Relaxed structures from a DFT study of HCOOH adsorbed on Si(100)-(2×1), with one Cl on each dimer atom

They can include metastable forms and reference structures, such as a clean host or a free molecule. Learned potentials proposed many of the starting structures, and made any amorphous part.

A slab (CCl8H18O2Si56), relaxed in r2SCAN+rVV10 with the first 32 atoms held:
85
Lattice="10.8715 0 0 0 10.8715 0 0 0 28" pbc="T T F"
H 0.805 0.805 5.004
H 6.24 0.804 5
H 1.913 1.913 5.004
H 7.35 1.914 5
H 3.523 3.523 5.004
H 8.958 3.522 5
H 4.63 4.63 5.004
H 10.068 4.632 5
H 0.804 6.24 5
H 6.241 6.241 5.004
H 7.348 7.348 5.004
H 1.914 7.35 5
H 3.522 8.958 5
H 8.959 8.959 5.004
H 4.632 10.068 5
H 10.066 10.066 5.004
Si 0 0 5.927
Si 5.436 0 5.927
Si 2.718 2.718 5.927
Si 8.154 2.718 5.927
Si 0 5.436 5.927
Si 5.436 5.436 5.927
Si 2.718 8.154 5.927
Si 8.154 8.154 5.927
Si 4.077 1.359 7.286
Si 9.513 1.359 7.286
Si 1.359 4.077 7.286
Si 6.795 4.077 7.286
Si 4.077 6.795 7.286
Si 9.513 6.795 7.286
Si 1.359 9.513 7.286
Si 6.795 9.513 7.286
Si 8.132 0.022 8.643
Si 5.458 2.696 8.643
Si 10.85 2.74 8.643
Si 8.175 5.415 8.643
Si 2.696 5.458 8.643
Si 0.022 8.132 8.643
Si 5.414 8.176 8.643
Si 2.74 10.85 8.643
Si 1.359 1.358 9.922
Si 4.077 4.077 9.922
Si 6.794 6.795 9.922
Si 9.512 9.513 9.922
Si 6.794 1.359 10.078
Si 9.512 4.077 10.076
Si 1.36 6.796 10.077
Si 4.078 9.514 10.078
Si 0 -0.001 11.244
Si 2.719 2.716 11.244
Si 5.435 5.436 11.244
Si 8.152 8.155 11.243
Si 5.436 0 11.477
Si 8.153 2.718 11.473
Si 0 5.437 11.471
Si 2.719 8.155 11.475
Si 9.578 1.293 12.723
Si 4.012 1.426 12.728
Si 1.425 4.013 12.722
Si 6.729 4.144 12.723
Si 4.145 6.731 12.726
Si 9.447 6.862 12.721
Si 6.862 9.447 12.728
Si 1.294 9.58 12.726
Si 2.213 0.507 13.942
Si 0.502 2.218 13.935
Si 4.935 3.222 13.941
Si 3.223 4.932 13.933
Si 7.655 5.937 13.937
Si 5.943 7.648 13.942
Si 10.368 8.657 13.936
Si 8.659 10.37 13.942
Cl 2.703 0.011 15.878
Cl 5.432 2.733 15.876
Cl 10.846 2.716 15.867
Cl 2.717 5.429 15.871
Cl 8.158 5.413 15.864
Cl 5.446 8.14 15.877
Cl 10.862 8.142 15.869
Cl 8.166 10.868 15.875
H 0.057 5.218 17.135
O 0.17 5.591 18.026
O 9.448 4.073 18.524
C 10.201 4.949 18.848
H 10.304 5.349 19.866

A slab (CCl8H18O2Si56), relaxed in r2SCAN+rVV10 with the first 32 atoms held:
85
Lattice="10.8715 0 0 0 10.8715 0 0 0 28" pbc="T T F"
H 0.805 0.805 5.004
H 6.24 0.804 5
H 1.913 1.913 5.004
H 7.35 1.914 5
H 3.523 3.523 5.004
H 8.958 3.522 5
H 4.63 4.63 5.004
H 10.068 4.632 5
H 0.804 6.24 5
H 6.241 6.241 5.004
H 7.348 7.348 5.004
H 1.914 7.35 5
H 3.522 8.958 5
H 8.959 8.959 5.004
H 4.632 10.068 5
H 10.066 10.066 5.004
Si 0 0 5.927
Si 5.436 0 5.927
Si 2.718 2.718 5.927
Si 8.154 2.718 5.927
Si 0 5.436 5.927
Si 5.436 5.436 5.927
Si 2.718 8.154 5.927
Si 8.154 8.154 5.927
Si 4.077 1.359 7.286
Si 9.513 1.359 7.286
Si 1.359 4.077 7.286
Si 6.795 4.077 7.286
Si 4.077 6.795 7.286
Si 9.513 6.795 7.286
Si 1.359 9.513 7.286
Si 6.795 9.513 7.286
Si 8.133 0.022 8.643
Si 5.458 2.696 8.642
Si 10.851 2.74 8.643
Si 8.176 5.414 8.642
Si 2.696 5.458 8.643
Si 0.022 8.133 8.643
Si 5.414 8.176 8.643
Si 2.74 10.85 8.643
Si 1.359 1.359 9.923
Si 4.077 4.076 9.921
Si 6.796 6.795 9.921
Si 9.513 9.513 9.923
Si 6.795 1.359 10.077
Si 9.513 4.077 10.077
Si 1.359 6.795 10.076
Si 4.077 9.514 10.077
Si 0.001 0 11.246
Si 2.719 2.718 11.245
Si 5.438 5.435 11.24
Si 8.154 8.154 11.245
Si 5.437 0 11.474
Si 8.156 2.717 11.474
Si -0.001 5.437 11.473
Si 2.717 8.156 11.472
Si 9.579 1.293 12.727
Si 4.011 1.422 12.726
Si 1.422 4.01 12.724
Si 6.732 4.145 12.722
Si 4.146 6.732 12.716
Si 9.448 6.862 12.726
Si 6.862 9.448 12.725
Si 1.294 9.579 12.727
Si 2.216 0.502 13.944
Si 0.505 2.214 13.941
Si 4.933 3.224 13.93
Si 3.225 4.934 13.923
Si 7.651 5.941 13.938
Si 5.939 7.651 13.936
Si 10.37 8.657 13.943
Si 8.658 10.368 13.94
Cl 2.717 0.003 15.874
Cl 0.01 2.719 15.874
Cl 5.415 2.76 15.881
Cl 2.746 5.44 15.871
Cl 8.133 5.443 15.875
Cl 5.42 8.127 15.868
Cl 0.002 8.156 15.873
Cl 8.152 10.868 15.871
H 4.729 5.234 17.456
O 5.345 5.318 18.206
O 4.017 7.077 18.695
C 4.96 6.374 18.933
H 5.642 6.503 19.785

A slab (CCl8H18O2Si56), relaxed in r2SCAN+rVV10 with the first 32 atoms held:
85
Lattice="10.8715 0 0 0 10.8715 0 0 0 28" pbc="T T F"
H 0.805 0.805 5.004
H 6.24 0.804 5
H 1.913 1.913 5.004
H 7.35 1.914 5
H 3.523 3.523 5.004
H 8.958 3.522 5
H 4.63 4.63 5.004
H 10.068 4.632 5
H 0.804 6.24 5
H 6.241 6.241 5.004
H 7.348 7.348 5.004
H 1.914 7.35 5
H 3.522 8.958 5
H 8.959 8.959 5.004
H 4.632 10.068 5
H 10.066 10.066 5.004
Si 0 0 5.927
Si 5.436 0 5.927
Si 2.718 2.718 5.927
Si 8.154 2.718 5.927
Si 0 5.436 5.927
Si 5.436 5.436 5.927
Si 2.718 8.154 5.927
Si 8.154 8.154 5.927
Si 4.077 1.359 7.286
Si 9.513 1.359 7.286
Si 1.359 4.077 7.286
Si 6.795 4.077 7.286
Si 4.077 6.795 7.286
Si 9.513 6.795 7.286
Si 1.359 9.513 7.286
Si 6.795 9.513 7.286
Si 8.132 0.022 8.643
Si 5.458 2.696 8.643
Si 10.85 2.74 8.643
Si 8.175 5.414 8.643
Si 2.696 5.457 8.643
Si 0.022 8.132 8.643
Si 5.414 8.176 8.643
Si 2.74 10.85 8.643
Si 1.359 1.36 9.922
Si 4.078 4.077 9.922
Si 6.795 6.795 9.922
Si 9.512 9.514 9.921
Si 6.794 1.359 10.078
Si 9.512 4.076 10.077
Si 1.36 6.795 10.076
Si 4.077 9.513 10.078
Si 0 0.001 11.243
Si 2.72 2.718 11.245
Si 5.437 5.436 11.244
Si 8.153 8.156 11.243
Si 5.436 0 11.476
Si 8.153 2.718 11.475
Si 10.87 5.436 11.472
Si 2.718 8.154 11.473
Si 9.576 1.291 12.725
Si 4.011 1.424 12.727
Si 1.423 4.012 12.722
Si 6.728 4.142 12.726
Si 4.143 6.73 12.723
Si 9.446 6.861 12.721
Si 6.86 9.446 12.727
Si 1.292 9.578 12.722
Si 2.215 0.5 13.94
Si 0.505 2.212 13.932
Si 4.93 3.223 13.941
Si 3.219 4.934 13.934
Si 7.651 5.94 13.936
Si 5.939 7.649 13.941
Si 10.37 8.653 13.937
Si 8.659 10.364 13.941
Cl 2.705 0.004 15.874
Cl 0.007 2.713 15.872
Cl 5.426 2.733 15.877
Cl 8.168 5.445 15.867
Cl 2.725 5.462 15.868
Cl 5.44 8.141 15.875
Cl 0.023 8.152 15.863
Cl 8.166 10.863 15.876
H 0.32 5.285 17.156
O 10.74 5.239 18.017
O 1.354 6.859 18.529
C 0.445 6.136 18.828
H 10.829 6.11 19.812

A slab (CCl8H18O2Si56), relaxed in r2SCAN+rVV10 with the first 32 atoms held:
85
Lattice="10.8715 0 0 0 10.8715 0 0 0 28" pbc="T T F"
H 0.805 0.805 5.004
H 6.24 0.804 5
H 1.913 1.913 5.004
H 7.35 1.914 5
H 3.523 3.523 5.004
H 8.958 3.522 5
H 4.63 4.63 5.004
H 10.068 4.632 5
H 0.804 6.24 5
H 6.241 6.241 5.004
H 7.348 7.348 5.004
H 1.914 7.35 5
H 3.522 8.958 5
H 8.959 8.959 5.004
H 4.632 10.068 5
H 10.066 10.066 5.004
Si 0 0 5.927
Si 5.436 0 5.927
Si 2.718 2.718 5.927
Si 8.154 2.718 5.927
Si 0 5.436 5.927
Si 5.436 5.436 5.927
Si 2.718 8.154 5.927
Si 8.154 8.154 5.927
Si 4.077 1.359 7.286
Si 9.513 1.359 7.286
Si 1.359 4.077 7.286
Si 6.795 4.077 7.286
Si 4.077 6.795 7.286
Si 9.513 6.795 7.286
Si 1.359 9.513 7.286
Si 6.795 9.513 7.286
Si 8.133 0.022 8.643
Si 5.458 2.696 8.642
Si 10.85 2.74 8.643
Si 8.175 5.414 8.643
Si 2.696 5.458 8.642
Si 0.022 8.133 8.643
Si 5.415 8.175 8.643
Si 2.74 10.85 8.643
Si 1.359 1.359 9.921
Si 4.078 4.077 9.921
Si 6.796 6.796 9.922
Si 9.513 9.513 9.924
Si 6.796 1.359 10.077
Si 9.512 4.077 10.076
Si 1.359 6.795 10.076
Si 4.077 9.512 10.077
Si 0.001 0.001 11.246
Si 2.719 2.717 11.241
Si 5.437 5.436 11.243
Si 8.154 8.154 11.246
Si 8.154 2.718 11.474
Si 10.87 5.438 11.473
Si 2.718 8.154 11.473
Si 5.438 10.87 11.473
Si 9.577 1.293 12.727
Si 4.012 1.422 12.721
Si 1.422 4.01 12.719
Si 6.731 4.144 12.724
Si 4.145 6.732 12.723
Si 9.446 6.86 12.727
Si 6.86 9.446 12.727
Si 1.294 9.577 12.726
Si 2.217 0.502 13.937
Si 0.507 2.213 13.935
Si 4.935 3.218 13.932
Si 3.225 4.927 13.923
Si 7.651 5.938 13.943
Si 5.94 7.65 13.943
Si 10.369 8.656 13.94
Si 8.657 10.368 13.94
Cl 2.713 0.026 15.875
Cl 0.032 2.716 15.876
Cl 5.414 2.742 15.875
Cl 2.737 5.429 15.871
Cl 8.145 5.437 15.874
Cl 5.437 8.145 15.874
Cl 10.87 8.159 15.873
Cl 8.161 10.87 15.873
H 2.709 3.428 17.438
O 2.659 2.837 18.209
O 4.428 4.075 18.866
C 3.643 3.187 19.048
H 3.621 2.533 19.931

A slab (CCl8H18O2Si56), relaxed in r2SCAN+rVV10 with the first 32 atoms held:
85
Lattice="10.8715 0 0 0 10.8715 0 0 0 28" pbc="T T F"
H 0.805 0.805 5.004
H 6.24 0.804 5
H 1.913 1.913 5.004
H 7.35 1.914 5
H 3.523 3.523 5.004
H 8.958 3.522 5
H 4.63 4.63 5.004
H 10.068 4.632 5
H 0.804 6.24 5
H 6.241 6.241 5.004
H 7.348 7.348 5.004
H 1.914 7.35 5
H 3.522 8.958 5
H 8.959 8.959 5.004
H 4.632 10.068 5
H 10.066 10.066 5.004
Si 0 0 5.927
Si 5.436 0 5.927
Si 2.718 2.718 5.927
Si 8.154 2.718 5.927
Si 0 5.436 5.927
Si 5.436 5.436 5.927
Si 2.718 8.154 5.927
Si 8.154 8.154 5.927
Si 4.077 1.359 7.286
Si 9.513 1.359 7.286
Si 1.359 4.077 7.286
Si 6.795 4.077 7.286
Si 4.077 6.795 7.286
Si 9.513 6.795 7.286
Si 1.359 9.513 7.286
Si 6.795 9.513 7.286
Si 8.151 0.016 8.628
Si 5.436 2.716 8.641
Si 10.848 2.747 8.646
Si 8.17 5.417 8.646
Si 0.023 8.134 8.638
Si 5.416 8.168 8.644
Si 2.742 10.845 8.639
Si 2.699 5.448 8.659
Si 1.362 1.358 9.913
Si 6.783 6.783 9.939
Si 9.515 9.503 9.928
Si 6.819 1.385 10.008
Si 4.055 4.061 9.982
Si 9.515 4.091 10.082
Si 1.357 6.806 10.073
Si 4.073 9.503 10.071
Si 0.001 0.014 11.231
Si 2.704 2.651 11.308
Si 5.414 5.45 11.293
Si 8.169 8.128 11.252
Si 8.119 2.743 11.447
Si 5.513 10.867 11.368
Si 0.006 5.455 11.479
Si 2.692 8.168 11.488
Si 9.515 1.274 12.654
Si 4.165 1.37 12.673
Si 1.401 4.006 12.735
Si 6.865 9.454 12.677
Si 1.27 9.621 12.73
Si 6.74 4.173 12.768
Si 4.1 6.749 12.779
Si 9.455 6.867 12.775
Si 4.951 3.205 13.94
Si 5.927 7.706 13.922
Si 8.615 10.386 13.93
Si 2.684 0.15 13.993
Si 10.839 2.635 14
Si 3.21 4.899 13.954
Si 7.605 6.01 13.978
Si 10.347 8.698 13.963
O 2.216 1.506 14.801
Cl 9.521 3.718 15.125
C 0.921 1.693 15.345
Cl 3.206 9.709 15.479
O 0.286 0.475 15.615
Cl 7.991 0.087 15.806
Cl 5.402 2.698 15.886
Cl 2.689 5.331 15.908
Cl 5.75 8.187 15.916
Cl 10.789 8.151 15.909
Cl 7.757 5.818 16.036
H 1.037 2.301 16.249
H 0.628 0.083 16.43
